Relaxed structures: P63/mmc MnBi(10-11) on Im-3m W(100)

1 cell of MnBi(10-11) on 3 of W(100), with [1-210] along [01-1]; the film is strained by +4.4% and −5.0% in the plane and +0.3% along its normal. The learned potential PET-MAD placed the film on the substrate, for up to three pairs of terminations. DFT then relaxed up to 6 Å on each side of the interface, with the rest of the substrate held and the rest of the film rigid, and the same atoms of each slab alone.

The interface (8 Bi, 8 Mn and 24 W atoms), relaxed in r2SCAN+rVV10:
40
Lattice="3.1589 3.1589 0 -6.3177 3.1589 0 0 0 38.4" pbc="T T F"
W -1.573 1.579 7.384
W -4.732 4.738 7.384
W -1.573 4.738 7.384
W -6.315 3.159 8.779
W -3.156 3.159 8.779
W 0.002 3.159 8.779
W -1.579 1.579 10.43
W 1.58 1.579 10.43
W -1.579 4.738 10.43
W 0 0 11.974
W -3.159 3.159 11.974
W 0 3.159 11.974
W -1.58 1.58 13.579
W 1.579 1.58 13.565
W -1.579 4.739 13.581
W 0 0.001 15.15
W -3.16 3.161 15.135
W 0 3.161 15.129
W 1.579 1.582 16.725
W -1.573 1.577 16.766
W -1.583 4.746 16.771
W 0.011 3.154 18.219
W -6.311 3.157 18.286
W -3.178 3.182 18.3
Mn -4.694 4.698 19.622
Mn -3.003 3 21.05
Bi -0.162 3.318 21.032
Bi -2.753 5.911 21.279
Mn -1.329 1.326 22.786
Bi -3.065 3.086 24.1
Mn -2.764 5.935 24.247
Bi 0.691 2.469 24.591
Mn -1.078 4.259 25.875
Bi -2.808 5.989 27.193
Mn 0.637 2.545 27.457
Bi -2.237 2.259 27.721
Mn -3.967 3.989 29.039
Bi 0.621 2.56 30.357
Mn -2.252 2.275 30.62
Bi -1.967 5.148 30.884

The strained slab of P63/mmc MnBi(10-11) alone (8 Bi and 8 Mn atoms), relaxed in r2SCAN+rVV10:
16
Lattice="3.1589 3.1589 0 -6.3177 3.1589 0 0 0 25.6" pbc="T T F"
Mn 1.56 1.602 7.424
Bi -0.221 3.377 8.43
Mn -2.991 2.99 8.881
Bi -2.694 5.852 8.91
Mn -1.313 1.306 10.28
Bi -3.037 3.047 11.745
Mn -2.755 5.916 11.838
Bi 0.703 2.449 12.118
Mn -1.051 4.214 13.459
Bi -2.781 5.944 14.777
Mn 0.664 2.5 15.041
Bi -2.209 2.214 15.304
Mn -3.94 3.944 16.622
Bi 0.648 2.516 17.94
Mn -2.225 2.23 18.204
Bi -1.94 5.103 18.467

The interface (8 Bi, 8 Mn and 24 W atoms), relaxed in r2SCAN+rVV10:
40
Lattice="3.1589 3.1589 0 -6.3177 3.1589 0 0 0 38.4" pbc="T T F"
W -1.573 1.579 7.248
W -4.732 4.738 7.248
W -1.573 4.738 7.248
W -6.315 3.159 8.643
W -3.156 3.159 8.643
W 0.002 3.159 8.643
W -1.579 1.579 10.294
W 1.58 1.579 10.294
W -1.579 4.738 10.294
W 0 0 11.837
W -3.159 3.159 11.837
W 0 3.159 11.837
W -1.57 1.571 13.443
W -4.729 4.73 13.443
W -1.571 4.731 13.439
W -3.14 3.141 14.983
W 0.018 3.143 14.989
W -3.139 6.299 14.989
W -1.549 1.551 16.604
W -4.718 4.719 16.6
W -1.555 4.714 16.599
W -3.126 3.127 18.036
W 0 0.004 18.139
W 0.083 3.079 18.126
Mn -1.525 4.685 19.729
Bi -1.689 1.694 20.048
Bi -4.475 4.477 20.151
Mn 0.187 2.974 21.814
Bi -1.595 4.748 22.928
Mn -4.42 4.414 23.24
Bi -0.953 0.948 23.561
Mn -2.756 2.743 24.819
Bi -4.486 4.473 26.137
Mn -1.042 1.029 26.401
Bi -0.756 3.902 26.664
Mn -2.486 5.632 27.982
Bi -1.057 1.044 29.3
Mn -0.772 3.918 29.564
Bi -3.645 3.632 29.827
Mn 0.943 2.203 31.145

The strained slab of P63/mmc MnBi(10-11) alone (8 Bi and 8 Mn atoms), relaxed in r2SCAN+rVV10:
16
Lattice="3.1589 3.1589 0 -6.3177 3.1589 0 0 0 25.6" pbc="T T F"
Bi -1.786 1.796 7.217
Bi -4.255 4.246 7.613
Mn -1.49 4.645 7.566
Mn 0.297 2.872 8.952
Bi -1.442 4.612 10.405
Mn -4.306 4.316 10.508
Bi -0.856 0.869 10.787
Mn -2.612 2.618 12.141
Bi -4.342 4.348 13.459
Mn -0.898 0.903 13.723
Bi -0.612 3.776 13.986
Mn -2.342 5.506 15.304
Bi -0.913 0.919 16.622
Mn -0.628 3.792 16.886
Bi -3.501 3.506 17.149
Mn 1.087 2.078 18.467
